Relaxed structures from a DFT study of the ligand transfer O* + Hhfac → O-H* + hfac*, which hands hfac to a top Hf atom (originally bonded to 5 O) on bare amorphous HfO2

They can include metastable forms and reference structures, such as a clean host or a free molecule. Learned potentials proposed many of the starting structures, and made any amorphous part.

A slab (C5F6H8Hf28O61), relaxed in r2SCAN+rVV10 with the first 49 atoms held:
108
Lattice="11.0452 0 0 -0.3012 10.8186 0 0 0 30" pbc="T T F"
H 3.936 6.808 6
O 4.147 7.473 6.655
H 0.503 1.544 7.021
H 2.618 3.776 7.005
O 1.034 0.885 7.479
O 1.971 3.436 7.627
H 6.892 8.544 7.691
O 1.544 9.102 7.87
O 9.528 8.735 8.066
Hf 3.057 7.979 8.209
H 4.377 10.627 8.22
O 2.018 6.307 8.3
O 4.565 9.685 8.312
O 6.901 8.257 8.61
Hf -0.088 9.996 8.559
O 10.165 4.413 8.75
Hf 2.333 1.742 8.914
O 4.261 1.958 8.916
Hf 1.026 4.792 8.981
H 6.879 6.044 8.958
O 9.872 0.572 9.287
O 6.962 5.309 9.578
O 7.571 2.533 9.751
Hf 8.725 8.243 9.782
O 1.72 0.124 9.932
Hf 5.617 9.168 10.042
O 1.548 3.061 10.13
Hf 8.717 4.309 10.109
O 3.958 7.954 10.117
Hf 5.618 2.347 10.356
O 9.403 6.454 10.389
O 10.53 9.066 10.431
O 5.564 0.263 10.567
Hf 8.797 1.012 10.78
O 7.66 9.826 10.836
O 0.983 5.385 10.872
O 5.046 4.194 10.951
O 6.887 7.56 10.973
O 9.74 2.813 11.216
Hf 6.206 5.764 11.69
O 1.466 8.172 11.661
Hf 0.733 10.249 11.7
Hf -0.152 6.857 11.828
Hf 0.517 3.438 11.92
O 7.726 4.499 11.956
O 4.279 2.079 12.061
O 6.846 1.814 12.203
Hf 3.387 7.977 12.179
O 5.192 9.052 12.168
O 9.941 0.19 12.293
O 4.162 6.129 12.332
O 0.988 1.5 12.38
O 2.823 10.185 12.488
Hf 5.098 0.279 12.63
O 10.304 5.056 12.614
Hf 3.991 3.957 12.733
Hf 7.385 8.732 12.746
O 9.423 8.088 12.847
O 2.019 4.137 13.158
O 6.77 6.892 13.412
Hf 7.434 3.097 13.637
O 5.743 4.423 13.637
O 6.666 10.45 13.575
O 0.47 9.935 13.76
O 0.493 6.829 13.942
Hf 10.748 1.045 14.034
O -0.071 3.14 14.197
O 3.056 8.115 14.253
O 8.75 1.665 14.414
O 4.44 0.248 14.509
O 3.789 2.879 14.546
Hf 10.347 5.147 14.602
O 8.347 4.721 14.719
Hf 10.254 8.574 14.8
O 7.905 8.669 14.933
Hf 2.297 10.16 14.905
Hf 1.916 3.33 15.033
O 1.54 1.274 15.124
O 6.296 2.47 15.199
Hf 7.542 6.548 15.199
Hf 7.626 10.781 15.272
O 3.349 5.2 15.371
Hf 2.045 6.814 15.392
O 9.659 10.447 15.441
O 9.542 6.792 15.643
Hf 5.053 4.135 15.748
O 0.886 4.978 15.851
O 1.003 8.555 15.877
Hf 4.881 1.067 16.297
O 6.129 5.796 16.33
O 6.579 0.104 16.681
O 3.083 10.616 16.684
O 4.472 2.862 17.127
O 3.299 7.359 17.132
H 5.737 7.065 17.245
O 6.194 7.859 17.69
C 3.192 8.037 18.173
F 0.994 7.165 18.342
C 5.568 8.632 18.519
C 4.238 8.708 18.832
F 1.233 9.285 18.765
F 7.728 9.602 18.763
C 1.805 8.094 18.862
C 6.547 9.46 19.357
F 6.055 10.666 19.649
H 3.966 9.358 19.652
F 1.956 7.811 20.17
F 6.754 8.813 20.523

A slab (C5F6H8Hf28O61), relaxed in r2SCAN+rVV10 with the first 49 atoms held:
108
Lattice="11.0452 0 0 -0.3012 10.8186 0 0 0 30" pbc="T T F"
H 3.936 6.808 6
O 4.147 7.473 6.655
H 0.503 1.544 7.021
H 2.618 3.776 7.005
O 1.034 0.885 7.479
O 1.971 3.436 7.627
H 6.892 8.544 7.691
O 1.544 9.102 7.87
O 9.528 8.735 8.066
Hf 3.057 7.979 8.209
H 4.377 10.627 8.22
O 2.018 6.307 8.3
O 4.565 9.685 8.312
O 6.901 8.257 8.61
Hf -0.088 9.996 8.559
O 10.165 4.413 8.75
Hf 2.333 1.742 8.914
O 4.261 1.958 8.916
Hf 1.026 4.792 8.981
H 6.879 6.044 8.958
O 9.872 0.572 9.287
O 6.962 5.309 9.578
O 7.571 2.533 9.751
Hf 8.725 8.243 9.782
O 1.72 0.124 9.932
Hf 5.617 9.168 10.042
O 1.548 3.061 10.13
Hf 8.717 4.309 10.109
O 3.958 7.954 10.117
Hf 5.618 2.347 10.356
O 9.403 6.454 10.389
O 10.53 9.066 10.431
O 5.564 0.263 10.567
Hf 8.797 1.012 10.78
O 7.66 9.826 10.836
O 0.983 5.385 10.872
O 5.046 4.194 10.951
O 6.887 7.56 10.973
O 9.74 2.813 11.216
Hf 6.206 5.764 11.69
O 1.466 8.172 11.661
Hf 0.733 10.249 11.7
Hf -0.152 6.857 11.828
Hf 0.517 3.438 11.92
O 7.726 4.499 11.956
O 4.279 2.079 12.061
O 6.846 1.814 12.203
Hf 3.387 7.977 12.179
O 5.192 9.052 12.168
O 9.943 0.19 12.291
O 4.161 6.129 12.331
O 0.989 1.5 12.38
O 2.822 10.184 12.491
Hf 5.101 0.28 12.63
O 10.304 5.056 12.613
Hf 3.991 3.957 12.733
Hf 7.385 8.731 12.746
O 9.422 8.087 12.847
O 2.018 4.138 13.159
O 6.769 6.892 13.412
Hf 7.434 3.096 13.638
O 5.743 4.422 13.636
O 6.667 10.449 13.574
O 0.471 9.935 13.759
O 0.494 6.829 13.941
Hf 10.748 1.045 14.034
O -0.071 3.14 14.196
O 3.056 8.115 14.254
O 8.75 1.664 14.414
O 4.441 0.251 14.508
O 3.789 2.881 14.546
Hf 10.348 5.147 14.602
O 8.349 4.719 14.719
Hf 10.254 8.573 14.801
O 7.904 8.669 14.934
Hf 2.299 10.159 14.9
Hf 1.915 3.329 15.033
O 1.54 1.274 15.123
O 6.296 2.469 15.199
Hf 7.542 6.546 15.199
Hf 7.626 10.781 15.272
O 3.351 5.204 15.375
Hf 2.044 6.814 15.393
O 9.66 10.447 15.441
O 9.543 6.791 15.643
Hf 5.054 4.139 15.749
O 0.886 4.977 15.851
O 1.001 8.554 15.876
Hf 4.882 1.069 16.297
O 6.134 5.793 16.328
O 6.579 0.103 16.68
O 3.086 10.615 16.68
O 4.474 2.863 17.127
O 3.288 7.366 17.141
H 5.699 7.097 17.264
O 6.171 7.872 17.709
C 3.17 8.055 18.174
F 0.975 7.175 18.345
C 5.543 8.653 18.53
F 1.203 9.303 18.739
C 4.212 8.734 18.833
F 7.708 9.607 18.784
C 1.78 8.116 18.855
C 6.52 9.483 19.367
H 3.934 9.391 19.646
F 6.034 10.696 19.637
F 1.926 7.852 20.168
F 6.71 8.852 20.544

A slab (C5F6H8Hf28O61), relaxed in r2SCAN+rVV10 with the first 49 atoms held:
108
Lattice="11.0452 0 0 -0.3012 10.8186 0 0 0 30" pbc="T T F"
H 3.936 6.808 6
O 4.147 7.473 6.655
H 0.503 1.544 7.021
H 2.618 3.776 7.005
O 1.034 0.885 7.479
O 1.971 3.436 7.627
H 6.892 8.544 7.691
O 1.544 9.102 7.87
O 9.528 8.735 8.066
Hf 3.057 7.979 8.209
H 4.377 10.627 8.22
O 2.018 6.307 8.3
O 4.565 9.685 8.312
O 6.901 8.257 8.61
Hf -0.088 9.996 8.559
O 10.165 4.413 8.75
Hf 2.333 1.742 8.914
O 4.261 1.958 8.916
Hf 1.026 4.792 8.981
H 6.879 6.044 8.958
O 9.872 0.572 9.287
O 6.962 5.309 9.578
O 7.571 2.533 9.751
Hf 8.725 8.243 9.782
O 1.72 0.124 9.932
Hf 5.617 9.168 10.042
O 1.548 3.061 10.13
Hf 8.717 4.309 10.109
O 3.958 7.954 10.117
Hf 5.618 2.347 10.356
O 9.403 6.454 10.389
O 10.53 9.066 10.431
O 5.564 0.263 10.567
Hf 8.797 1.012 10.78
O 7.66 9.826 10.836
O 0.983 5.385 10.872
O 5.046 4.194 10.951
O 6.887 7.56 10.973
O 9.74 2.813 11.216
Hf 6.206 5.764 11.69
O 1.466 8.172 11.661
Hf 0.733 10.249 11.7
Hf -0.152 6.857 11.828
Hf 0.517 3.438 11.92
O 7.726 4.499 11.956
O 4.279 2.079 12.061
O 6.846 1.814 12.203
Hf 3.387 7.977 12.179
O 5.192 9.052 12.168
O 9.945 0.188 12.287
O 4.155 6.128 12.331
O 0.991 1.502 12.378
O 2.827 10.186 12.476
Hf 5.09 0.275 12.631
O 10.304 5.057 12.611
Hf 3.99 3.955 12.731
Hf 7.378 8.727 12.75
O 9.423 8.086 12.852
O 2.018 4.14 13.163
O 6.761 6.892 13.417
Hf 7.437 3.095 13.632
O 5.742 4.427 13.626
O 6.665 10.446 13.574
O 0.472 9.937 13.762
O 0.498 6.818 13.937
Hf 10.743 1.041 14.026
O -0.07 3.138 14.189
O 3.071 8.132 14.274
O 8.751 1.664 14.406
O 4.453 0.236 14.52
O 3.789 2.878 14.551
Hf 10.345 5.134 14.598
O 8.364 4.713 14.699
Hf 10.246 8.581 14.8
O 7.907 8.669 14.948
Hf 2.299 10.179 14.94
Hf 1.918 3.311 15.026
O 1.53 1.277 15.117
O 6.296 2.484 15.192
Hf 7.547 6.539 15.207
Hf 7.625 10.783 15.272
O 3.371 5.23 15.377
Hf 2.02 6.837 15.365
O 9.661 10.451 15.442
O 9.554 6.784 15.641
Hf 5.085 4.173 15.729
O 0.883 4.959 15.87
O 0.994 8.557 15.877
Hf 4.898 1.09 16.299
O 6.221 5.725 16.348
O 6.605 0.15 16.686
O 3.058 10.708 16.69
F 4.806 8.244 16.954
O 4.496 2.903 17.139
O 2.579 6.781 17.472
H 1.761 4.926 17.626
C 3.623 6.601 18.149
O 2.005 4.162 18.203
C 4.585 7.803 18.198
C 3.137 4.313 18.822
F 5.76 7.502 18.759
C 3.939 5.436 18.85
F 4.024 8.785 18.906
F 2.955 1.996 19.322
H 4.859 5.388 19.411
C 3.422 3.149 19.77
F 4.719 3.035 20.043
F 2.783 3.433 20.929
